Relaxed surfaces of CsBi8Nb16Ta28 (Amm2)

Miller indices refer to the conventional cell with roughly a = 4.8 Å, b = 4.8 Å, c = 97.7 Å. A slab's termination, or an adsorbate's site, needn't be the most stable one. Unless it was free, the lattice is the bulk crystal's, which may come from another functional.

A (001) slab (8 Bi, 1 Cs, 16 Nb and 28 Ta atoms), relaxed in r2SCAN with the first 41 atoms held:
53
Lattice="4.779 0 0 0 4.7804 0 0 0 61.9136" pbc="T T F"
Ta 0 0 13.122
Ta 2.389 2.39 13.122
Ta 2.389 0 14.765
Ta 0 2.39 14.765
Ta 0 0 16.351
Ta 2.389 2.39 16.351
Ta 2.389 0 17.966
Ta 0 2.39 17.966
Ta 0 0 19.579
Ta 2.389 2.39 19.579
Ta 2.389 0 21.182
Ta 0 2.39 21.182
Ta 0 0 22.8
Ta 2.389 2.39 22.8
Nb 2.389 0 24.4
Nb 0 2.39 24.4
Ta 0 0 26
Ta 2.389 2.39 26.001
Ta 2.389 0 27.619
Ta 0 2.39 27.619
Ta 0 0 29.222
Ta 2.389 2.39 29.222
Ta 2.389 0 30.833
Ta 0 2.39 30.833
Ta 0 0 32.449
Ta 2.389 2.39 32.448
Ta 2.389 0 34.036
Ta 0 2.39 34.035
Ta 0 0 35.682
Ta 2.389 2.39 35.682
Nb 2.389 0 37.271
Nb 0 2.39 37.27
Nb 0 0 38.738
Nb 2.389 2.39 38.732
Bi 2.389 0 40.605
Bi 0 2.39 40.605
Cs 0 0 43.771
Bi 2.389 0 46.973
Bi 0 2.39 46.974
Nb 0 0 48.866
Nb 2.389 2.39 48.872
Bi 2.389 0 8.215
Bi 0 2.39 8.215
Nb 0 0 10.054
Nb 2.389 2.39 10.054
Nb 2.389 0 11.524
Nb 0 2.39 11.524
Nb 2.389 0 50.337
Nb 0 2.39 50.337
Nb 0 0 51.803
Nb 2.389 2.39 51.802
Bi 2.389 0 53.703
Bi 0 2.39 53.703

A (100) slab (24 Bi, 3 Cs, 48 Nb and 84 Ta atoms), relaxed in r2SCAN with the first 53 atoms held:
159
Lattice="4.779 0 0 2.3895 48.9989 0 0 0 28.331" pbc="T T F"
Bi 4.779 3.108 12.97
Nb 2.389 5.007 12.97
Nb 4.779 6.47 12.97
Nb 2.389 7.936 12.97
Bi 4.779 9.858 12.97
Bi 2.389 13.324 12.97
Nb 4.779 15.195 12.97
Nb 2.389 16.661 12.97
Ta 4.779 18.256 12.97
Ta 2.389 19.899 12.97
Ta 4.779 21.484 12.97
Ta 2.389 23.1 12.97
Ta 4.779 24.712 12.97
Ta 2.389 26.315 12.97
Ta 4.779 27.933 12.97
Nb 2.389 29.534 12.97
Ta 4.779 31.134 12.97
Ta 2.389 32.752 12.97
Ta 4.779 34.356 12.97
Ta 2.389 35.967 12.97
Ta 4.779 37.582 12.97
Ta 2.389 39.169 12.97
Ta 4.779 40.815 12.97
Nb 2.389 42.404 12.97
Nb 4.779 43.866 12.97
Bi 2.389 45.738 12.97
Bi 2.389 3.108 15.361
Nb 4.779 5 15.361
Nb 2.389 6.47 15.361
Nb 4.779 7.938 15.361
Bi 2.389 9.858 15.361
Bi 4.779 13.324 15.361
Nb 2.389 15.195 15.361
Nb 4.779 16.661 15.361
Ta 2.389 18.256 15.361
Ta 4.779 19.899 15.361
Ta 2.389 21.484 15.361
Ta 4.779 23.1 15.361
Ta 2.389 24.713 15.361
Ta 4.779 26.315 15.361
Ta 2.389 27.934 15.361
Nb 4.779 29.534 15.361
Ta 2.389 31.134 15.361
Ta 4.779 32.752 15.361
Ta 2.389 34.356 15.361
Ta 4.779 35.967 15.361
Ta 2.389 37.582 15.361
Ta 4.779 39.169 15.361
Ta 2.389 40.815 15.361
Nb 4.779 42.404 15.361
Nb 2.389 43.872 15.361
Bi 4.779 45.738 15.361
Cs 2.389 48.904 15.361
Bi 2.389 14.286 7.135
Bi 2.389 44.856 7.168
Bi 4.779 9.186 7.295
Bi 4.779 3.577 7.353
Nb 4.779 15.473 8.145
Nb 2.389 4.941 8.207
Nb 4.779 6.394 8.166
Nb 2.389 7.848 8.187
Nb 2.389 17.007 8.209
Nb 2.389 42.105 8.197
Nb 4.779 43.627 8.159
Nb 2.389 29.539 8.317
Ta 4.779 18.451 8.376
Ta 2.389 20.066 8.368
Ta 4.779 21.555 8.358
Ta 2.389 23.145 8.377
Ta 4.779 24.749 8.362
Ta 2.389 26.299 8.383
Ta 4.779 27.948 8.407
Ta 4.779 31.128 8.407
Ta 2.389 32.777 8.383
Ta 4.779 34.328 8.363
Ta 2.389 35.932 8.381
Ta 4.779 37.534 8.363
Ta 2.389 39.025 8.37
Ta 4.779 40.646 8.385
Cs 2.389 48.762 9.143
Bi 4.779 13.504 10.332
Bi 2.389 9.73 10.413
Nb 2.389 15.201 10.405
Nb 2.389 43.883 10.398
Bi 4.779 45.6 10.359
Bi 2.389 3.1 10.469
Nb 4.779 4.882 10.479
Nb 2.389 6.434 10.518
Nb 4.779 7.987 10.474
Nb 4.779 16.719 10.569
Ta 2.389 18.33 10.648
Ta 4.779 23.132 10.634
Ta 2.389 24.731 10.64
Ta 4.779 26.319 10.638
Ta 2.389 27.942 10.616
Nb 4.779 29.536 10.637
Ta 2.389 31.13 10.616
Ta 4.779 32.753 10.638
Ta 2.389 34.343 10.641
Ta 4.779 35.944 10.633
Ta 2.389 40.755 10.639
Nb 4.779 42.364 10.57
Ta 4.779 19.956 10.667
Ta 2.389 21.53 10.666
Ta 2.389 37.547 10.664
Ta 4.779 39.125 10.666
Ta 4.779 18.33 17.683
Ta 2.389 19.957 17.665
Ta 4.779 21.53 17.665
Ta 2.389 23.133 17.696
Ta 4.779 24.731 17.691
Ta 2.389 26.319 17.693
Ta 4.779 27.943 17.715
Nb 2.389 29.538 17.695
Ta 4.779 31.133 17.716
Ta 2.389 32.757 17.694
Ta 4.779 34.349 17.691
Ta 2.389 35.953 17.7
Ta 4.779 37.558 17.67
Ta 2.389 39.141 17.669
Ta 4.779 40.773 17.699
Nb 4.779 6.393 17.819
Nb 2.389 16.72 17.762
Nb 2.389 42.385 17.758
Bi 4.779 3.056 17.852
Nb 2.389 4.844 17.854
Nb 2.389 7.943 17.866
Bi 4.779 9.675 17.948
Nb 4.779 15.201 17.926
Nb 4.779 43.906 17.935
Bi 2.389 13.505 18
Bi 2.389 45.632 17.953
Ta 4.779 26.3 19.948
Ta 2.389 27.949 19.923
Ta 2.389 31.132 19.924
Ta 4.779 32.784 19.947
Ta 4.779 35.943 19.946
Ta 2.389 40.682 19.941
Ta 2.389 18.452 19.955
Ta 4.779 20.067 19.963
Ta 2.389 21.556 19.973
Ta 4.779 23.146 19.954
Ta 2.389 24.75 19.969
Nb 4.779 29.543 20.013
Ta 2.389 34.338 19.966
Ta 2.389 37.555 19.965
Ta 4.779 39.053 19.959
Nb 4.779 4.854 20.123
Nb 4.779 17.009 20.122
Nb 4.779 42.162 20.137
Nb 2.389 6.301 20.18
Nb 4.779 7.76 20.16
Nb 2.389 15.474 20.186
Nb 2.389 43.672 20.161
Cs 2.389 48.557 20.747
Bi 2.389 3.453 20.955
Bi 2.389 9.085 21.068
Bi 4.779 44.946 21.147
Bi 4.779 14.289 21.199

A (111) slab (32 Bi, 4 Cs, 64 Nb and 112 Ta atoms), relaxed in r2SCAN with the first 77 atoms held:
212
Lattice="6.7595 0 0 -1.6894 49.028 0 0 0 29.7175" pbc="T T F"
Ta -0.001 26.183 12.478
Ta 3.379 26.183 12.478
Nb -0.001 29.399 12.589
Nb 3.379 29.4 12.589
Ta -0.001 32.616 12.7
Ta 3.379 32.616 12.7
Ta -0.001 35.829 12.811
Ta 3.379 35.829 12.811
Ta -0.001 39.029 12.921
Ta 3.379 39.029 12.921
Nb -0.001 42.262 13.033
Nb 3.379 42.262 13.033
Bi -0.001 45.595 13.147
Bi 3.379 45.595 13.147
Bi 1.688 2.932 13.367
Bi 5.068 2.931 13.367
Nb 1.688 6.292 13.483
Nb 5.068 6.292 13.483
Bi 1.688 9.678 13.6
Bi 5.068 9.678 13.6
Nb 1.688 15.011 13.784
Nb 5.068 15.011 13.784
Ta 1.688 18.07 13.889
Ta 5.068 18.07 13.889
Ta 1.688 21.297 14
Ta 5.068 21.297 14
Ta 1.688 24.523 14.112
Ta 5.068 24.523 14.112
Ta 1.688 27.742 14.223
Ta 5.068 27.742 14.223
Ta 1.688 30.941 14.333
Ta 5.068 30.941 14.333
Ta 1.688 34.16 14.444
Ta 5.068 34.16 14.444
Ta 1.688 37.385 14.555
Ta 5.068 37.385 14.555
Ta 1.688 40.616 14.667
Ta 5.068 40.616 14.667
Nb 1.688 43.665 14.772
Nb 5.068 43.671 14.772
Cs 5.068 48.701 14.945
Nb -0.002 4.764 15.121
Nb 3.378 4.771 15.121
Nb -0.002 7.7 15.222
Nb 3.378 7.698 15.222
Bi -0.002 13.083 15.408
Bi 3.378 13.083 15.408
Nb -0.002 16.418 15.523
Nb 3.378 16.418 15.523
Ta -0.002 19.654 15.635
Ta 3.378 19.654 15.635
Ta -0.002 22.853 15.745
Ta 3.378 22.853 15.745
Ta -0.002 26.067 15.856
Ta 3.378 26.066 15.856
Nb -0.002 29.283 15.967
Nb 3.378 29.283 15.967
Ta -0.002 32.5 16.078
Ta 3.378 32.5 16.078
Ta -0.002 35.712 16.188
Ta 3.378 35.712 16.188
Ta -0.002 38.913 16.299
Ta 3.378 38.913 16.299
Nb -0.002 42.146 16.41
Nb 3.378 42.146 16.41
Bi -0.002 45.478 16.525
Bi 3.378 45.478 16.525
Bi 1.687 2.815 16.745
Bi 5.067 2.815 16.745
Nb 1.687 6.175 16.861
Nb 5.067 6.175 16.861
Bi 1.687 9.561 16.977
Bi 5.067 9.561 16.977
Nb 1.687 14.895 17.161
Nb 5.067 14.894 17.161
Ta 1.687 17.954 17.267
Ta 5.067 17.954 17.267
Bi 0.832 14.822 7.436
Bi 4.212 14.824 7.435
Cs 5.051 48.619 7.947
Nb -0.002 5.241 8.215
Nb 3.38 5.244 8.213
Nb -0.001 7.643 8.286
Nb 3.379 7.645 8.285
Nb -0.455 17.073 8.707
Nb 2.924 17.074 8.707
Bi 3.375 45.142 8.981
Bi 0.01 45.194 9.011
Ta -0.022 19.841 9.123
Ta 3.357 19.842 9.123
Ta -0.011 23.049 9.286
Ta 3.369 23.049 9.286
Ta -0.006 26.291 9.393
Ta 3.374 26.292 9.394
Nb -0.003 29.51 9.432
Nb 3.377 29.509 9.432
Bi 1.689 3.221 9.619
Bi 5.068 3.22 9.622
Ta -0.001 32.723 9.614
Ta 3.379 32.724 9.614
Ta -0.002 35.945 9.71
Ta 3.379 35.944 9.711
Ta -0.002 39.11 9.831
Ta 3.38 39.111 9.834
Bi 1.688 9.549 9.854
Bi 5.069 9.549 9.853
Nb 0.009 42.391 9.867
Nb 3.37 42.365 9.875
Nb 1.688 6.382 10.066
Nb 5.069 6.381 10.067
Nb 1.866 15.197 10.083
Nb 5.245 15.196 10.083
Ta 1.603 18.239 10.667
Ta 4.982 18.239 10.666
Ta 1.677 21.4 10.675
Ta 5.056 21.4 10.675
Ta 1.684 24.632 10.764
Ta 5.064 24.632 10.764
Ta 1.688 27.866 10.881
Ta 5.068 27.866 10.881
Ta 1.688 31.049 10.989
Ta 5.068 31.049 10.989
Ta 1.689 34.278 11.1
Ta 5.069 34.278 11.1
Ta 1.689 37.493 11.229
Ta 5.069 37.493 11.23
Nb 1.69 43.957 11.227
Nb 5.069 43.958 11.227
Ta 1.686 40.723 11.338
Ta 5.071 40.726 11.337
Cs 1.68 48.749 11.284
Nb 0 4.796 11.7
Nb 3.377 4.794 11.7
Nb -0.002 7.881 11.806
Nb 3.379 7.882 11.804
Bi 0.084 13.35 11.79
Bi 3.464 13.35 11.79
Nb -0.024 16.499 12.12
Nb 3.356 16.498 12.12
Ta -0.015 19.792 12.306
Ta 3.365 19.793 12.306
Ta -0.003 22.977 12.366
Ta 3.377 22.977 12.366
Ta 1.686 21.18 17.372
Ta 5.066 21.18 17.372
Ta 1.687 24.401 17.492
Ta 5.066 24.401 17.492
Ta 1.688 27.631 17.604
Ta 5.067 27.63 17.604
Ta 1.687 30.826 17.715
Ta 5.067 30.826 17.716
Ta 1.688 34.055 17.831
Ta 5.067 34.054 17.831
Ta 1.687 37.265 17.919
Ta 5.068 37.265 17.919
Ta 1.687 40.506 17.975
Ta 5.068 40.506 17.974
Nb 1.686 43.68 18.263
Nb 5.067 43.682 18.268
Nb 0.017 4.516 18.599
Nb 3.363 4.516 18.594
Nb -0.021 7.712 18.688
Nb 3.393 7.714 18.688
Nb -0.004 16.445 18.907
Nb 3.376 16.445 18.907
Ta -0.005 19.57 18.961
Ta 3.375 19.57 18.961
Ta -0.003 22.735 19.093
Ta 3.376 22.735 19.093
Ta -0.004 25.94 19.194
Ta 3.376 25.94 19.194
Bi -0.002 13.354 19.284
Bi 3.375 13.354 19.284
Nb -0.003 29.172 19.332
Nb 3.377 29.172 19.332
Ta -0.002 32.405 19.42
Ta 3.378 32.405 19.42
Cs 1.529 48.661 19.383
Ta -0.002 35.616 19.543
Ta 3.378 35.616 19.543
Ta -0.003 38.8 19.58
Ta 3.378 38.8 19.58
Nb -0.004 41.929 19.764
Nb 3.377 41.929 19.762
Nb 5.071 5.921 20.049
Nb 1.689 6.216 20.05
Ta 1.683 18.05 20.549
Ta 5.063 18.049 20.549
Ta 1.686 21.099 20.513
Ta 5.066 21.099 20.513
Bi -0.004 44.937 20.521
Bi 3.374 44.941 20.516
Ta 1.685 24.298 20.597
Ta 5.065 24.298 20.597
Bi 5.089 3.042 20.663
Nb 1.688 15.401 20.695
Nb 5.068 15.4 20.694
Ta 1.686 27.503 20.682
Ta 5.066 27.503 20.682
Bi 1.703 3.369 20.822
Bi 1.678 9.099 20.791
Ta 1.687 30.742 20.796
Ta 5.067 30.742 20.796
Bi 5.057 8.766 20.944
Ta 1.688 33.952 20.928
Ta 5.067 33.952 20.928
Ta 1.688 37.184 21.042
Ta 5.067 37.184 21.042
Ta 1.688 40.192 21.287
Ta 5.065 40.195 21.286
Nb 1.689 42.76 21.68
Nb 5.063 42.766 21.679

A (113) slab (32 Bi, 4 Cs, 64 Nb and 112 Ta atoms), relaxed in r2SCAN with the first 79 atoms held:
212
Lattice="6.7595 0 0 1.6914 49.2605 0 0 0 29.6219" pbc="T T F"
Nb 3.378 4.284 12.389
Nb 6.757 4.278 12.389
Ta 1.688 20.848 12.404
Ta 5.068 20.848 12.404
Ta 3.379 38.613 12.543
Ta 6.758 38.613 12.543
Nb 3.378 7.198 12.691
Nb 6.757 7.2 12.691
Ta 1.688 24.059 12.737
Ta 5.068 24.06 12.737
Nb 3.379 41.831 12.876
Nb 6.758 41.831 12.876
Ta 1.688 27.263 13.068
Ta 5.068 27.264 13.068
Bi 3.378 12.557 13.245
Bi 6.757 12.557 13.245
Bi 3.379 45.148 13.22
Bi 6.758 45.148 13.22
Ta 1.688 30.447 13.397
Ta 5.068 30.447 13.397
Nb 3.378 15.877 13.589
Nb 6.757 15.877 13.589
Ta 1.688 33.651 13.729
Ta 5.068 33.651 13.729
Bi 1.687 2.222 13.875
Bi 5.067 2.222 13.875
Ta 3.378 19.097 13.922
Ta 6.757 19.097 13.922
Ta 1.688 36.86 14.061
Ta 5.068 36.861 14.061
Nb 1.687 5.566 14.221
Nb 5.067 5.566 14.221
Ta 3.378 22.282 14.251
Ta 6.757 22.282 14.251
Ta 1.688 40.077 14.394
Ta 5.068 40.077 14.394
Bi 1.687 8.936 14.57
Bi 5.067 8.936 14.57
Ta 3.378 25.48 14.582
Ta 6.757 25.48 14.582
Nb 1.688 43.111 14.708
Nb 5.068 43.117 14.708
Nb 3.378 28.681 14.914
Nb 6.757 28.681 14.914
Nb 1.687 14.245 15.119
Nb 5.067 14.244 15.119
Ta 3.378 31.883 15.245
Ta 6.757 31.883 15.245
Cs 5.068 48.123 15.226
Ta 1.687 17.289 15.434
Ta 5.067 17.289 15.434
Ta 3.378 35.08 15.576
Ta 6.757 35.08 15.576
Nb 3.377 3.93 15.751
Nb 6.757 3.937 15.751
Ta 1.687 20.501 15.766
Ta 5.067 20.501 15.766
Ta 3.378 38.265 15.905
Ta 6.757 38.266 15.905
Nb 3.377 6.852 16.053
Nb 6.757 6.85 16.053
Ta 1.687 23.712 16.098
Ta 5.067 23.711 16.098
Nb 3.378 41.483 16.238
Nb 6.757 41.483 16.238
Ta 1.687 26.916 16.43
Ta 5.067 26.915 16.43
Bi 3.377 12.21 16.607
Bi 6.757 12.209 16.607
Bi 3.378 44.8 16.581
Bi 6.757 44.8 16.581
Ta 1.687 30.099 16.759
Ta 5.067 30.099 16.759
Nb 3.377 15.529 16.951
Nb 6.757 15.529 16.951
Ta 1.687 33.304 17.091
Ta 5.067 33.304 17.091
Bi 1.686 1.874 17.237
Bi 5.066 1.874 17.237
Nb 1.688 15.632 8.306
Nb 5.068 15.631 8.306
Cs 5.114 48.525 8.278
Nb 3.378 29.378 8.44
Nb 6.758 29.378 8.44
Ta 1.688 18.182 8.849
Ta 5.068 18.182 8.849
Ta 3.378 32.497 8.809
Ta 6.758 32.498 8.808
Nb 3.378 4.884 8.899
Nb 6.758 4.887 8.898
Bi 6.756 44.936 9.004
Nb 3.378 7.3 9.142
Nb 6.758 7.3 9.141
Ta 3.379 35.733 9.133
Ta 6.758 35.732 9.134
Bi 3.361 45.06 9.088
Bi 3.378 13.371 9.318
Bi 6.758 13.371 9.318
Ta 1.688 21.196 9.317
Ta 5.068 21.196 9.317
Ta 3.38 38.886 9.467
Ta 6.757 38.888 9.475
Ta 1.688 24.414 9.631
Ta 5.068 24.414 9.631
Ta 1.689 27.596 9.722
Ta 5.068 27.596 9.722
Nb 6.765 42.122 9.737
Nb 3.37 42.186 9.722
Ta 1.688 30.714 10.1
Ta 5.068 30.714 10.101
Bi 1.689 2.785 10.19
Bi 5.068 2.785 10.191
Nb 3.378 16.341 10.266
Nb 6.758 16.341 10.266
Ta 1.688 33.967 10.391
Ta 5.068 33.967 10.391
Ta 3.378 19.452 10.639
Ta 6.758 19.452 10.639
Nb 1.688 5.907 10.811
Nb 5.068 5.907 10.811
Ta 1.689 37.179 10.753
Ta 5.068 37.179 10.755
Bi 1.688 9.074 10.858
Bi 5.068 9.074 10.858
Ta 3.378 22.635 10.926
Ta 6.758 22.635 10.926
Ta 1.696 40.404 11.079
Ta 5.061 40.406 11.078
Ta 3.378 25.824 11.232
Ta 6.758 25.824 11.232
Nb 1.686 43.64 11.19
Nb 5.068 43.642 11.189
Nb 1.688 14.478 11.632
Nb 5.068 14.478 11.632
Nb 3.378 28.992 11.553
Nb 6.758 28.992 11.553
Cs 1.707 48.433 11.592
Ta 3.378 32.221 11.878
Ta 6.758 32.221 11.878
Ta 1.688 17.635 12.138
Ta 5.068 17.635 12.138
Ta 3.379 35.404 12.217
Ta 6.758 35.403 12.218
Ta 3.378 18.752 17.273
Ta 6.756 18.752 17.273
Ta 1.688 36.505 17.408
Ta 5.067 36.505 17.407
Ta 3.377 21.946 17.592
Ta 6.757 21.946 17.592
Nb 1.688 5.131 17.665
Nb 5.067 5.151 17.663
Ta 1.687 39.734 17.686
Ta 5.067 39.734 17.686
Ta 3.377 25.154 17.937
Ta 6.757 25.154 17.937
Bi 1.686 8.363 18.079
Bi 5.066 8.379 18.105
Nb 1.687 42.88 18.192
Nb 5.067 42.883 18.198
Nb 3.377 28.327 18.273
Nb 6.757 28.327 18.273
Nb 1.687 13.734 18.635
Nb 5.067 13.747 18.636
Ta 3.377 31.542 18.563
Ta 6.757 31.542 18.563
Ta 1.687 16.968 18.744
Ta 5.066 16.964 18.747
Ta 3.377 34.741 18.908
Ta 6.757 34.741 18.908
Ta 1.687 20.199 19.069
Ta 5.067 20.199 19.068
Ta 3.377 37.915 19.17
Ta 6.757 37.915 19.17
Nb 3.391 3.288 19.257
Nb 6.745 3.289 19.253
Ta 1.687 23.41 19.385
Ta 5.067 23.41 19.384
Nb 3.364 6.461 19.636
Nb 6.766 6.463 19.637
Nb 3.378 41.025 19.568
Nb 6.756 41.025 19.568
Cs 8.361 47.673 19.621
Ta 1.688 26.559 19.754
Ta 5.067 26.56 19.754
Ta 1.688 29.758 19.826
Ta 5.067 29.758 19.826
Nb 3.361 15.238 20.088
Nb 6.772 15.24 20.088
Ta 1.688 32.978 20.167
Ta 5.067 32.978 20.167
Ta 3.378 18.502 20.349
Ta 6.755 18.502 20.349
Ta 1.687 36.199 20.517
Ta 5.067 36.199 20.517
Bi 3.375 43.972 20.532
Bi 6.755 43.968 20.535
Ta 3.378 21.636 20.698
Ta 6.756 21.636 20.698
Nb 1.689 4.602 20.82
Nb 5.07 4.778 20.839
Bi 3.384 12.391 20.774
Bi 6.75 12.395 20.777
Ta 3.378 24.764 20.995
Ta 6.756 24.765 20.995
Ta 1.687 39.184 20.968
Ta 5.066 39.187 20.967
Bi 1.705 1.699 21.227
Bi 5.079 1.896 21.353
Nb 1.688 41.717 21.54
Nb 5.065 41.723 21.54
Bi 5.06 7.514 21.94
Bi 1.678 7.305 22.003

A (1 1 13) slab (32 Bi, 4 Cs, 64 Nb and 112 Ta atoms), relaxed in r2SCAN with the first 82 atoms held:
212
Lattice="6.7595 0 0 -1.6834 53.6982 0 0 0 28.6389" pbc="T T F"
Nb 0 38.693 12.139
Nb 3.38 38.693 12.139
Ta -0.003 14.009 12.183
Ta 3.377 14.009 12.183
Ta 1.688 26.335 12.154
Ta 5.068 26.335 12.154
Nb 1.691 51.347 12.256
Nb 5.071 51.353 12.259
Bi -0.004 6.627 12.578
Bi 3.376 6.627 12.577
Ta 1.687 19.093 12.611
Ta 5.067 19.093 12.611
Ta -0.001 31.436 12.589
Ta 3.379 31.436 12.589
Bi 1.685 2.773 12.702
Bi 5.065 2.773 12.702
Nb -0.002 24.184 13.041
Nb 3.378 24.184 13.041
Ta 1.689 36.552 13.031
Ta 5.069 36.552 13.031
Bi 0.001 48.93 13.024
Bi 3.381 48.93 13.024
Ta 1.686 11.819 13.053
Ta 5.066 11.819 13.053
Cs 5.07 45.316 13.256
Nb -0.005 0.328 13.457
Nb 3.375 0.33 13.458
Ta -0.003 16.93 13.493
Ta 3.377 16.93 13.493
Ta 1.688 29.275 13.472
Ta 5.068 29.275 13.472
Bi 0 41.736 13.503
Bi 3.38 41.736 13.503
Nb -0.004 9.672 13.943
Nb 3.376 9.673 13.943
Ta 1.687 22.032 13.929
Ta 5.067 22.032 13.928
Ta -0.001 34.358 13.899
Ta 3.379 34.359 13.899
Nb 1.689 39.341 14.281
Nb 5.069 39.335 14.278
Ta 1.686 14.765 14.374
Ta 5.066 14.765 14.374
Ta -0.002 27.121 14.358
Ta 3.378 27.121 14.358
Nb 0.001 51.997 14.4
Nb 3.381 51.998 14.4
Ta -0.003 19.864 14.808
Ta 3.377 19.864 14.808
Ta 1.688 32.219 14.792
Ta 5.068 32.219 14.792
Nb 1.685 7.643 14.885
Nb 5.065 7.643 14.885
Ta 1.687 24.952 15.238
Ta 5.067 24.953 15.238
Nb -0.001 37.31 15.223
Nb 3.379 37.31 15.223
Ta -0.004 12.627 15.267
Ta 3.376 12.627 15.267
Nb 1.69 49.971 15.343
Nb 5.07 49.965 15.34
Bi -0.005 5.244 15.661
Bi 3.375 5.244 15.662
Ta 1.686 17.71 15.695
Ta 5.066 17.71 15.695
Ta -0.002 30.054 15.673
Ta 3.378 30.054 15.673
Bi 1.684 1.391 15.786
Bi 5.064 1.391 15.786
Ta 1.685 10.436 16.137
Ta 5.065 10.436 16.137
Nb -0.003 22.801 16.125
Nb 3.377 22.801 16.125
Ta 1.688 35.169 16.115
Ta 5.068 35.169 16.115
Bi 0 47.547 16.108
Bi 3.38 47.547 16.108
Cs 1.689 43.933 16.34
Ta 1.687 27.892 16.556
Ta 5.067 27.892 16.556
Bi -0.001 40.353 16.587
Bi 3.379 40.353 16.587
Nb 1.685 1.335 8.419
Nb 5.065 1.336 8.419
Ta 1.687 17.455 8.534
Ta 5.067 17.455 8.534
Ta -0.001 29.699 8.54
Ta 3.378 29.699 8.54
Nb 1.686 10.9 8.775
Nb 5.066 10.9 8.775
Bi 1.685 4.224 8.855
Bi 5.064 4.225 8.856
Ta 1.687 34.861 8.937
Ta 5.072 34.861 8.936
Ta -0.002 22.575 8.952
Ta 3.378 22.575 8.952
Bi -0.004 8.461 9.143
Bi 3.376 8.461 9.143
Nb 1.692 53.048 9.123
Nb 5.071 53.047 9.124
Ta -0.003 15.393 9.16
Ta 3.377 15.393 9.16
Ta 1.689 27.628 9.178
Ta 5.068 27.628 9.178
Nb 3.381 39.783 9.181
Nb 0 39.924 9.182
Bi 3.378 42.692 9.396
Ta 0 32.747 9.533
Ta 3.379 32.749 9.532
Bi -0.006 42.827 9.529
Ta 1.688 20.462 9.554
Ta 5.067 20.462 9.554
Cs 1.669 47.005 9.767
Bi -0.003 50.704 9.79
Bi 3.386 50.702 9.791
Nb -0.002 25.551 9.966
Nb 3.378 25.551 9.966
Ta 1.687 13.288 10.054
Ta 5.067 13.288 10.054
Ta 1.666 37.843 10.055
Ta 5.093 37.842 10.054
Nb -0.005 2.152 10.323
Nb 3.375 2.15 10.324
Ta 1.689 30.584 10.432
Ta 5.068 30.584 10.431
Ta -0.003 18.292 10.453
Ta 3.377 18.292 10.453
Nb -0.003 11.093 10.859
Nb 3.376 11.093 10.859
Ta 1.688 23.365 10.886
Ta 5.068 23.365 10.886
Ta -0.001 35.67 10.861
Ta 3.379 35.672 10.857
Nb 1.695 40.806 11.042
Nb 5.064 40.806 11.045
Ta 1.687 16.132 11.284
Ta 5.067 16.132 11.284
Ta -0.001 28.442 11.299
Ta 3.379 28.442 11.299
Nb 0.002 53.55 11.265
Nb 3.381 53.55 11.265
Nb 1.686 8.951 11.666
Nb 5.066 8.951 11.666
Ta -0.002 21.221 11.702
Ta 3.377 21.221 11.702
Ta 1.692 33.556 11.685
Ta 5.066 33.556 11.685
Ta -0.004 15.579 16.596
Ta 3.376 15.579 16.596
Nb 1.691 52.678 16.648
Nb 5.07 52.676 16.648
Nb -0.005 8.294 16.989
Nb 3.375 8.294 16.989
Ta 1.687 20.725 17.002
Ta 5.066 20.725 17.002
Ta -0.001 32.959 16.979
Ta 3.377 32.959 16.979
Ta 1.686 13.445 17.428
Ta 5.066 13.445 17.428
Ta -0.003 25.769 17.396
Ta 3.377 25.769 17.396
Nb 1.691 38.007 17.48
Nb 5.066 37.997 17.471
Nb 0 50.476 17.465
Nb 3.38 50.476 17.465
Ta -0.003 18.558 17.838
Ta 3.376 18.557 17.838
Ta 1.688 30.807 17.831
Ta 5.068 30.808 17.83
Nb 1.685 6.19 18.104
Nb 5.065 6.19 18.104
Ta -0.004 11.306 18.279
Ta 3.375 11.306 18.279
Ta 1.687 23.58 18.267
Ta 5.066 23.58 18.267
Nb 0.001 35.854 18.324
Nb 3.376 35.855 18.327
Nb 1.689 48.448 18.491
Nb 5.07 48.451 18.491
Ta 1.686 16.408 18.739
Ta 5.066 16.409 18.739
Ta -0.002 28.621 18.723
Ta 3.377 28.621 18.723
Ta 1.685 9.188 19.06
Ta 5.065 9.188 19.06
Ta 1.689 33.644 19.122
Ta 5.067 33.645 19.122
Nb -0.003 21.521 19.17
Nb 3.377 21.522 19.171
Bi 0.001 53.093 19.159
Bi 3.379 53.093 19.159
Ta -0.004 14.285 19.336
Ta 3.376 14.285 19.336
Ta 1.687 26.498 19.343
Ta 5.067 26.498 19.343
Ta 1.687 19.45 19.731
Ta 5.066 19.45 19.731
Nb 1.691 50.614 19.683
Nb 5.07 50.615 19.683
Bi -0.005 4.335 19.795
Bi 3.375 4.336 19.796
Ta -0.002 31.514 19.775
Ta 3.378 31.513 19.775
Nb -0.005 7.244 19.919
Nb 3.375 7.245 19.919
Cs 5.059 41.856 19.851
Bi 0.006 38.458 20.042
Bi 3.372 38.455 20.046
Nb 1.685 36.048 20.411
Nb 5.072 36.044 20.407
Bi 0 48.45 21.015
Bi 3.38 48.446 21.012
